Relaxed crystal structures

VTe2 (P-3m1), relaxed in vdW-DF-cx:
{"group": "P-3m1", "cell": {"a": 3.59, "c": 6.482}, "sites": [["V", "1a", 0, 0, 0], ["Te", "2d", "1/3", "2/3", 0.2634]]}

FeI2 (P-3m1), relaxed in r2SCAN+rVV10:
{"group": "P-3m1", "cell": {"a": 4.039, "c": 6.751}, "sites": [["Fe", "1a", 0, 0, 0], ["I", "2d", "1/3", "2/3", 0.2379]]}
